Relaxed surfaces of Y6Rh2C (P21/c)

Miller indices refer to the conventional cell with roughly a = 6.5 Å, b = 7.1 Å, c = 11.4 Å, beta = 123.8°. A slab's termination, or an adsorbate's site, needn't be the most stable one. Unless it was free, the lattice is the bulk crystal's, which may come from another functional.

A (10-2) slab with O added as an adsorbate (C4ORh8Y24), relaxed in r2SCAN with the first 18 atoms held:
37
Lattice="7.0676 0 0 0 11.5999 0 0 0 24.4918" pbc="T T F"
Y 0.436 1.531 6.467
Y 3.098 7.331 6.467
Y 4.655 4.118 7.053
Y 5.946 9.918 7.053
Rh 2.835 2.11 7.442
Rh 0.699 7.91 7.442
Y 1.328 4.767 7.762
Y 2.206 10.567 7.762
C 0.05 0.041 8.194
C 3.484 5.841 8.194
Y 4.933 1.13 8.917
Y 5.669 6.93 8.917
Rh 6.352 3.729 9.422
Rh 4.249 9.529 9.422
Y 1.232 1.701 9.692
Y 2.301 7.501 9.692
Y 3.789 4.313 10.257
Y 6.813 10.113 10.257
Y 0.241 5.307 11.768
Y 3.301 11.102 11.808
Y 5.836 2.122 12.275
Y 4.757 7.939 12.324
Rh 0.679 0.124 12.358
Rh 2.83 5.875 12.565
Y 2.121 2.718 13.036
Y 1.423 8.457 13.106
C 7.021 3.742 13.788
C 3.533 9.565 13.844
Y 4.865 4.812 14.232
Y 5.857 10.733 14.415
Rh 4.185 1.703 14.49
Rh 6.342 7.411 14.492
Y 1.103 5.454 14.975
Y 2.262 11.351 15.002
Y 3.954 8.079 15.525
Y 6.619 2.177 15.612
O 0.236 0.171 15.723

A (10-2) slab with O added as an adsorbate (C4ORh8Y24), relaxed in r2SCAN with the first 18 atoms held:
37
Lattice="7.0676 0 0 0 11.5999 0 0 0 24.4918" pbc="T T F"
Y 0.436 1.531 6.467
Y 3.098 7.331 6.467
Y 4.655 4.118 7.053
Y 5.946 9.918 7.053
Rh 2.835 2.11 7.442
Rh 0.699 7.91 7.442
Y 1.328 4.767 7.762
Y 2.206 10.567 7.762
C 0.05 0.041 8.194
C 3.484 5.841 8.194
Y 4.933 1.13 8.917
Y 5.669 6.93 8.917
Rh 6.352 3.729 9.422
Rh 4.249 9.529 9.422
Y 1.232 1.701 9.692
Y 2.301 7.501 9.692
Y 3.789 4.313 10.257
Y 6.813 10.113 10.257
Y 0.253 5.279 11.753
Y 3.253 11.07 11.792
Y 5.869 2.022 12.304
Y 4.707 7.897 12.289
Rh 0.68 0.062 12.625
Rh 2.803 5.809 12.575
Y 2.141 2.643 13.104
Y 1.372 8.5 13.121
C 3.492 9.514 13.581
C 7.032 3.723 13.796
Y 4.871 4.819 14.237
Rh 4.245 1.704 14.522
Rh 6.313 7.352 14.456
Y 5.668 10.588 14.476
Y 1.119 5.46 14.955
Y 2.604 11.207 15.163
Y 6.686 2.25 15.507
Y 3.954 8.156 15.603
O 4.236 10.158 16.178

A (011) slab with O added as an adsorbate (C4ORh8Y24), relaxed in r2SCAN with the first 18 atoms held:
37
Lattice="6.5519 0 0 -0.1776 11.7992 0 0 0 25.1025" pbc="T T F"
Y 2.227 9.481 6.568
Y 0.934 5.916 6.829
Rh 0.111 11.266 6.884
Y 1.111 2.35 7.094
Y 4.437 4.126 7.127
Y 4.271 0.352 7.433
Rh 3.438 6.502 7.75
Y 5.358 8.975 7.937
C 0.034 4.239 8.145
C 3.251 10.144 8.545
Rh 3.121 2.146 9.065
Y 1.206 11.348 9.245
Y 2.049 4.566 9.694
Y 2.429 8.104 9.675
Y 5.444 6.027 9.816
Y 5.772 2.602 9.974
Rh 6.307 8.592 10.598
Y 4.392 10.858 10.668
Y 2.16 1.817 11.923
Rh 0.232 4.102 12
Y 0.795 10.049 12.674
Y 4.091 4.585 12.871
Y 1.06 6.689 12.857
Y 4.501 8.153 12.897
Y 5.324 1.345 13.393
Rh 3.42 10.645 13.44
C 3.259 2.573 14.041
C -0.007 8.469 14.44
Y 1.152 3.732 14.671
Rh 3.106 6.076 14.795
Y 2.405 0.581 15.134
Y 2.266 8.525 15.585
Y 5.344 10.276 15.581
Rh 6.407 1.497 15.771
Y 5.466 6.991 15.932
Y 4.27 3.285 16.012
O 4.284 8.679 16.543

A (10-2) slab with H added as an adsorbate (C4HRh8Y24), relaxed in r2SCAN with the first 18 atoms held:
37
Lattice="7.0676 0 0 0 11.5999 0 0 0 24.4918" pbc="T T F"
Y 0.436 1.531 6.467
Y 3.098 7.331 6.467
Y 4.655 4.118 7.053
Y 5.946 9.918 7.053
Rh 2.835 2.11 7.442
Rh 0.699 7.91 7.442
Y 1.328 4.767 7.762
Y 2.206 10.567 7.762
C 0.05 0.041 8.194
C 3.484 5.841 8.194
Y 4.933 1.13 8.917
Y 5.669 6.93 8.917
Rh 6.352 3.729 9.422
Rh 4.249 9.529 9.422
Y 1.232 1.701 9.692
Y 2.301 7.501 9.692
Y 3.789 4.313 10.257
Y 6.813 10.113 10.257
Y 0.25 5.289 11.749
Y 3.286 11.085 11.774
Y 5.826 2.097 12.295
Y 4.771 7.927 12.316
Rh 0.682 0.094 12.503
Rh 2.834 5.88 12.567
Y 2.141 2.676 13.047
Y 1.404 8.462 13.073
C 7.015 3.766 13.781
C 3.563 9.571 13.802
Y 4.872 4.827 14.235
Y 5.786 10.682 14.377
Rh 4.21 1.662 14.544
Rh 6.362 7.484 14.544
Y 1.112 5.479 14.945
Y 2.303 11.27 14.97
Y 6.675 2.181 15.486
Y 3.945 8.069 15.513
H 0.213 0.064 15.888

A (10-2) slab with H added as an adsorbate (C4HRh8Y24), relaxed in r2SCAN with the first 18 atoms held:
37
Lattice="7.0676 0 0 0 11.5999 0 0 0 24.4918" pbc="T T F"
Y 0.436 1.531 6.467
Y 3.098 7.331 6.467
Y 4.655 4.118 7.053
Y 5.946 9.918 7.053
Rh 2.835 2.11 7.442
Rh 0.699 7.91 7.442
Y 1.328 4.767 7.762
Y 2.206 10.567 7.762
C 0.05 0.041 8.194
C 3.484 5.841 8.194
Y 4.933 1.13 8.917
Y 5.669 6.93 8.917
Rh 6.352 3.729 9.422
Rh 4.249 9.529 9.422
Y 1.232 1.701 9.692
Y 2.301 7.501 9.692
Y 3.789 4.313 10.257
Y 6.813 10.113 10.257
Y 3.276 11.081 11.736
Y 0.276 5.269 11.772
Y 5.859 2.114 12.284
Y 4.754 7.846 12.307
Rh 0.725 0.047 12.57
Rh 2.852 5.852 12.625
Y 2.16 2.692 13.096
Y 1.407 8.449 13.09
C 7.066 3.742 13.685
C 3.582 9.544 13.792
Y 5.741 10.629 14.216
Y 4.909 4.803 14.375
Rh 4.286 1.639 14.53
Rh 6.376 7.485 14.532
Y 2.424 11.282 14.94
Y 1.02 5.436 15.056
Y 6.653 2.315 15.519
Y 3.946 8.067 15.51
H 6.381 4.4 16.2

A (10-2) slab with CH3 added as an adsorbate (C5H3Rh8Y24), relaxed in r2SCAN with the first 18 atoms held:
40
Lattice="7.0676 0 0 0 11.5999 0 0 0 24.4918" pbc="T T F"
Y 0.436 1.531 6.467
Y 3.098 7.331 6.467
Y 4.655 4.118 7.053
Y 5.946 9.918 7.053
Rh 2.835 2.11 7.442
Rh 0.699 7.91 7.442
Y 1.328 4.767 7.762
Y 2.206 10.567 7.762
C 0.05 0.041 8.194
C 3.484 5.841 8.194
Y 4.933 1.13 8.917
Y 5.669 6.93 8.917
Rh 6.352 3.729 9.422
Rh 4.249 9.529 9.422
Y 1.232 1.701 9.692
Y 2.301 7.501 9.692
Y 3.789 4.313 10.257
Y 6.813 10.113 10.257
Y 0.262 5.3 11.744
Y 3.267 11.097 11.769
Y 5.848 2.113 12.291
Y 4.753 7.906 12.298
Rh 0.705 0.11 12.522
Rh 2.827 5.852 12.582
Y 2.135 2.675 13.111
Y 1.415 8.485 13.071
C 3.588 9.586 13.74
C 7.029 3.766 13.81
Y 5.779 10.642 14.182
Y 4.878 4.862 14.254
Rh 4.276 1.665 14.534
Rh 6.372 7.5 14.501
Y 1.116 5.522 14.946
Y 2.533 11.243 15.103
Y 6.666 2.267 15.517
Y 3.932 8.167 15.574
C 3.422 9.968 17.17
H 4.441 9.762 17.549
H 2.757 9.229 17.658
H 3.17 10.918 17.665

A (10-2) slab with CH3 added as an adsorbate (C5H3Rh8Y24), relaxed in r2SCAN with the first 18 atoms held:
40
Lattice="7.0676 0 0 0 11.5999 0 0 0 24.4918" pbc="T T F"
Y 0.436 1.531 6.467
Y 3.098 7.331 6.467
Y 4.655 4.118 7.053
Y 5.946 9.918 7.053
Rh 2.835 2.11 7.442
Rh 0.699 7.91 7.442
Y 1.328 4.767 7.762
Y 2.206 10.567 7.762
C 0.05 0.041 8.194
C 3.484 5.841 8.194
Y 4.933 1.13 8.917
Y 5.669 6.93 8.917
Rh 6.352 3.729 9.422
Rh 4.249 9.529 9.422
Y 1.232 1.701 9.692
Y 2.301 7.501 9.692
Y 3.789 4.313 10.257
Y 6.813 10.113 10.257
Y 3.282 11.087 11.747
Y 0.256 5.284 11.784
Y 5.831 2.126 12.313
Y 4.773 7.878 12.297
Rh 0.697 0.073 12.566
Rh 2.864 5.865 12.559
Y 1.39 8.477 13.048
Y 2.135 2.666 13.076
C 7.027 3.764 13.797
C 3.587 9.565 13.766
Y 5.723 10.618 14.235
Y 4.828 4.871 14.407
Rh 4.246 1.661 14.538
Rh 6.388 7.447 14.542
Y 2.424 11.277 14.944
Y 1.228 5.471 14.98
Y 6.662 2.258 15.508
Y 3.893 7.963 15.472
C 3.259 5.771 16.616
H 2.954 4.734 16.836
H 4.202 5.869 17.183
H 2.537 6.406 17.179

A (011) slab with H added as an adsorbate (C4HRh8Y24), relaxed in r2SCAN with the first 18 atoms held:
37
Lattice="6.5519 0 0 -0.1776 11.7992 0 0 0 25.1025" pbc="T T F"
Y 2.227 9.481 6.568
Y 0.934 5.916 6.829
Rh 0.111 11.266 6.884
Y 1.111 2.35 7.094
Y 4.437 4.126 7.127
Y 4.271 0.352 7.433
Rh 3.438 6.502 7.75
Y 5.358 8.975 7.937
C 0.034 4.239 8.145
C 3.251 10.144 8.545
Rh 3.121 2.146 9.065
Y 1.206 11.348 9.245
Y 2.049 4.566 9.694
Y 2.429 8.104 9.675
Y 5.444 6.027 9.816
Y 5.772 2.602 9.974
Rh 6.307 8.592 10.598
Y 4.392 10.858 10.668
Y 2.193 1.852 11.944
Rh 0.255 4.086 12.012
Y 0.81 10.087 12.631
Y 1.105 6.686 12.811
Y 4.148 4.611 12.941
Y 4.509 8.16 12.94
Y 5.373 1.331 13.391
Rh 3.477 10.586 13.585
C 3.333 2.579 14.074
C 0.015 8.423 14.277
Y 1.228 3.738 14.681
Rh 3.153 6.209 14.874
Y 2.508 0.571 15.198
Y 2.053 8.582 15.545
Y 5.556 10.269 15.6
Rh 6.467 1.444 15.733
Y 5.71 6.901 15.821
Y 4.374 3.289 16.037
H 0.14 8.676 16.922

A (011) slab with H added as an adsorbate (C4HRh8Y24), relaxed in r2SCAN with the first 18 atoms held:
37
Lattice="6.5519 0 0 -0.1776 11.7992 0 0 0 25.1025" pbc="T T F"
Y 2.227 9.481 6.568
Y 0.934 5.916 6.829
Rh 0.111 11.266 6.884
Y 1.111 2.35 7.094
Y 4.437 4.126 7.127
Y 4.271 0.352 7.433
Rh 3.438 6.502 7.75
Y 5.358 8.975 7.937
C 0.034 4.239 8.145
C 3.251 10.144 8.545
Rh 3.121 2.146 9.065
Y 1.206 11.348 9.245
Y 2.049 4.566 9.694
Y 2.429 8.104 9.675
Y 5.444 6.027 9.816
Y 5.772 2.602 9.974
Rh 6.307 8.592 10.598
Y 4.392 10.858 10.668
Y 2.153 1.839 11.926
Rh 0.242 4.115 12.004
Y 0.789 10.074 12.643
Y 1.101 6.678 12.812
Y 4.119 4.579 12.913
Y 4.515 8.123 12.887
Y 5.328 1.335 13.37
Rh 3.422 10.536 13.527
C 3.281 2.553 14.054
C -0.027 8.445 14.452
Y 1.174 3.712 14.672
Rh 3.098 6.141 14.836
Y 2.421 0.539 15.142
Y 2.185 8.53 15.505
Y 5.403 10.301 15.53
Rh 6.424 1.428 15.739
Y 5.549 6.843 15.814
Y 4.313 3.208 16.036
H 4.385 8.629 16.674

A (011) slab with H added as an adsorbate (C4HRh8Y24), relaxed in r2SCAN with the first 18 atoms held:
37
Lattice="6.5519 0 0 -0.1776 11.7992 0 0 0 25.1025" pbc="T T F"
Y 2.227 9.481 6.568
Y 0.934 5.916 6.829
Rh 0.111 11.266 6.884
Y 1.111 2.35 7.094
Y 4.437 4.126 7.127
Y 4.271 0.352 7.433
Rh 3.438 6.502 7.75
Y 5.358 8.975 7.937
C 0.034 4.239 8.145
C 3.251 10.144 8.545
Rh 3.121 2.146 9.065
Y 1.206 11.348 9.245
Y 2.049 4.566 9.694
Y 2.429 8.104 9.675
Y 5.444 6.027 9.816
Y 5.772 2.602 9.974
Rh 6.307 8.592 10.598
Y 4.392 10.858 10.668
Y 2.193 1.817 11.97
Rh 0.251 4.097 12.024
Y 0.705 10.126 12.648
Y 1.086 6.687 12.807
Y 4.458 8.169 12.928
Y 4.136 4.62 12.969
Y 5.354 1.386 13.315
Rh 3.403 10.675 13.308
C 3.345 2.588 14.083
C -0.077 8.523 14.492
Y 1.25 3.708 14.689
Rh 3.091 6.312 14.83
Y 2.547 0.453 15.223
Y 2.076 8.734 15.502
Y 5.236 10.37 15.531
Rh 6.486 1.325 15.626
Y 5.624 6.781 15.755
Y 4.407 3.141 16.052
H 3.162 10.488 16.527

A (011) slab with CH3 added as an adsorbate (C5H3Rh8Y24), relaxed in r2SCAN with the first 18 atoms held:
40
Lattice="6.5519 0 0 -0.1776 11.7992 0 0 0 25.1025" pbc="T T F"
Y 2.227 9.481 6.568
Y 0.934 5.916 6.829
Rh 0.111 11.266 6.884
Y 1.111 2.35 7.094
Y 4.437 4.126 7.127
Y 4.271 0.352 7.433
Rh 3.438 6.502 7.75
Y 5.358 8.975 7.937
C 0.034 4.239 8.145
C 3.251 10.144 8.545
Rh 3.121 2.146 9.065
Y 1.206 11.348 9.245
Y 2.049 4.566 9.694
Y 2.429 8.104 9.675
Y 5.444 6.027 9.816
Y 5.772 2.602 9.974
Rh 6.307 8.592 10.598
Y 4.392 10.858 10.668
Y 2.15 1.842 11.927
Rh 0.24 4.112 12.005
Y 0.793 10.073 12.638
Y 1.107 6.67 12.799
Y 4.117 4.58 12.914
Y 4.52 8.12 12.886
Y 5.327 1.332 13.379
Rh 3.423 10.526 13.541
C 3.281 2.556 14.055
C -0.015 8.453 14.458
Y 1.172 3.715 14.675
Rh 3.106 6.145 14.836
Y 2.418 0.542 15.138
Y 2.168 8.534 15.474
Y 5.413 10.292 15.545
Rh 6.421 1.43 15.747
Y 5.561 6.849 15.823
Y 4.31 3.213 16.037
C 4.562 8.69 17.438
H 3.528 8.65 17.818
H 4.948 9.603 17.938
H 5.044 7.899 18.05

A (011) slab with CH3 added as an adsorbate (C5H3Rh8Y24), relaxed in r2SCAN with the first 18 atoms held:
40
Lattice="6.5519 0 0 -0.1776 11.7992 0 0 0 25.1025" pbc="T T F"
Y 2.227 9.481 6.568
Y 0.934 5.916 6.829
Rh 0.111 11.266 6.884
Y 1.111 2.35 7.094
Y 4.437 4.126 7.127
Y 4.271 0.352 7.433
Rh 3.438 6.502 7.75
Y 5.358 8.975 7.937
C 0.034 4.239 8.145
C 3.251 10.144 8.545
Rh 3.121 2.146 9.065
Y 1.206 11.348 9.245
Y 2.049 4.566 9.694
Y 2.429 8.104 9.675
Y 5.444 6.027 9.816
Y 5.772 2.602 9.974
Rh 6.307 8.592 10.598
Y 4.392 10.858 10.668
Y 2.19 1.854 11.945
Rh 0.249 4.082 12.019
Y 0.811 10.086 12.63
Y 1.104 6.68 12.807
Y 4.14 4.617 12.947
Y 4.507 8.155 12.94
Y 5.37 1.339 13.385
Rh 3.468 10.582 13.572
C 3.331 2.577 14.074
C 0.014 8.428 14.284
Y 1.221 3.733 14.685
Rh 3.136 6.205 14.887
Y 2.502 0.566 15.188
Y 2.037 8.573 15.541
Y 5.542 10.262 15.589
Rh 6.457 1.421 15.732
Y 5.716 6.9 15.831
Y 4.369 3.28 16.035
C 0.134 8.658 17.587
H 1.163 8.578 17.989
H 6.343 9.602 18.046
H 6.152 7.911 18.204
